Relaxed structures from a DFT study of an O vacancy holding one H in amorphous In2O3

They can include metastable forms and reference structures, such as a clean host or a free molecule. Learned potentials proposed many of the starting structures, and made any amorphous part.

A periodic cell (HIn72O107, charge +1), relaxed in HSE06:
180
Lattice="13.4489 0 0 0 13.4489 0 0 0 13.4489" pbc="T T T"
O 9.04 3.899 0.148
In 5.008 10.201 0.285
In 2.211 12.514 0.269
In 2.351 7.68 0.363
In 13.24 10.464 0.372
O 9.662 0.583 0.469
O 6.732 1.653 0.516
O 3.853 6.325 0.59
O 12.118 1.654 0.941
In 10.667 8.309 0.859
O 3.352 0.604 1.127
O 7.024 7.462 1.063
In 8.45 11.934 1.076
In 10.136 2.532 1.245
In 7.914 5.47 1.196
O 6.934 10.452 1.211
O 3.503 11.261 1.184
In 11.548 13.063 1.209
O 1.33 9.207 1.348
O 0.409 12.324 1.394
In 2.147 2.217 1.572
In 12.628 5.026 1.591
O 4.233 8.778 1.668
O 3.461 3.829 1.786
O 0.935 6.417 1.754
O 12.169 9.522 1.936
O 10.274 11.583 1.932
O 11.652 6.773 2.114
In 5.02 6.962 2.202
O 0.625 3.677 2.312
In 7.247 1.406 2.567
O 6.11 5.092 2.553
In 7.505 8.996 2.577
O 11.299 3.672 2.721
O 9.554 8.659 2.701
In 2.847 9.973 2.745
O 7.665 12.892 2.718
O 8.792 2.667 2.846
In 13.404 8.058 2.791
In 12.734 2.139 3.056
In 1.998 5.114 3.059
O 1.317 1.221 3.244
O 8.81 5.645 3.152
O 11.96 0.205 3.373
In 10.968 10.252 3.433
In 4.744 3.757 3.465
In 0.558 12.701 3.508
O 5.564 1.92 3.624
O 3.527 6.363 3.675
O 6.378 7.655 3.813
In 10.363 6.966 3.862
O 1.401 8.708 4.147
O 2.137 11.496 4.067
In 9.761 3.839 4.311
In 7.005 5.765 4.372
O 7.369 10.084 4.425
O 12.743 11.213 4.401
O 2.854 3.629 4.493
O 11.889 8.382 4.451
O 3.957 9.605 4.53
In 7.631 12.199 4.726
H 13.378 3.659 4.886
O 9.854 11.256 4.87
O 5.522 12.518 4.863
O 13.234 2.721 5.089
In 3 7.731 5.242
In 1.822 1.83 5.263
O 5.462 4.529 5.341
O 10.851 5.43 5.299
In 11.507 12.687 5.294
O 7.712 0.768 5.387
In 5.758 9.12 5.42
In 5.586 1.013 5.505
In 3.704 11.821 5.487
O 0.31 0.108 5.637
In 0.879 10.208 5.591
O 10.348 2.342 5.674
O 8.156 4.679 5.723
In 0.078 5.716 5.675
O 9.543 7.797 5.732
O 3.42 0.594 6.054
In 8.805 9.734 6.063
In 3.529 4.625 6.331
O 4.833 7.412 6.252
O 2.14 6.136 6.5
In 11.491 8.373 6.555
In 9.044 1.224 6.942
O 2.107 8.831 6.886
O 12.759 9.973 6.928
O 4.813 10.643 6.912
O 2.081 11.451 6.892
O 7.893 11.458 6.863
In 11.843 2.745 7.016
In 9.44 5.864 6.976
O 10.577 13.053 7.037
O 2.354 2.952 7.065
O 7.17 8.762 7.114
In 6.619 4.045 7.155
O 12.971 7.053 7.24
O 5.536 2.159 7.262
O 13.108 4.333 7.388
In 0.963 13.134 7.542
O 10.211 9.991 7.823
O 4.799 4.974 7.989
In 5.8 7.205 8.026
In 3.661 1.56 8.125
O 7.504 5.888 8.114
O 13.337 1.596 8.184
O 8.051 2.874 8.17
O 10.517 4.475 8.233
In 1.436 7.392 8.23
In 3.299 9.983 8.193
In 6.51 10.565 8.184
O 10.476 7.264 8.274
O 10.646 1.752 8.489
In 9.331 11.975 8.45
O 8.118 0.192 8.553
In 1.012 3.381 8.729
In 12.078 5.759 8.752
In 12.275 10.351 8.859
O 2.342 0.159 9.028
O 5.272 9.018 9.027
O 13.161 12.217 9.075
In 6.796 1.572 9.322
O 0.844 5.718 9.315
In 9.34 8.678 9.364
O 2.956 3.008 9.627
O 2.852 8.232 9.584
In 11.95 0.614 9.651
In 9.64 3.09 9.65
O 8.232 10.472 9.716
O 5.835 11.774 9.708
O 4.903 1.015 9.773
O 0.211 8.972 9.762
In 4.434 4.519 10.018
O 2.768 11.066 9.973
In 7.426 5.631 10.229
O 5.46 6.468 10.194
O 10.446 12.565 10.315
O 6.338 3.751 10.382
O 11.038 9.505 10.392
In 4.164 12.65 10.457
O 8.229 7.517 10.727
In 1.149 12.58 10.658
O 0.5 3.48 10.844
O 11.796 6.108 10.847
In 4.738 8.275 10.866
O 9.019 4.548 10.951
O 8.088 1.731 11.061
In 1.879 9.419 11.064
O 13.349 0.674 11.189
O 10.935 2.035 11.249
In 12.503 7.984 11.201
In 1.144 5.398 11.333
In 6.967 11.249 11.318
In 2.524 2.243 11.531
O 3.148 4.87 11.644
O 2.735 0.049 11.831
In 9.559 0.475 11.812
In 10.415 10.85 11.894
O 1.041 7.325 12.092
O 6.207 9.389 12.076
O 1.151 11.075 12.239
In 10.415 5.209 12.305
In 12.796 2.373 12.383
In 7.307 3.11 12.406
O 3.476 8.95 12.363
O 8.56 12.067 12.373
O 5.326 12.282 12.421
O 4.396 2.531 12.494
In 7.888 8.156 12.702
O 12.105 8.921 12.897
O 11.821 11.853 12.964
O 6.455 4.833 13.14
O 9.349 9.534 13.134
O 1.311 2.408 13.172
O 12.075 4.328 13.175
In 5.001 0.715 13.366
In 4.376 4.471 13.37
O 9.463 6.693 13.426
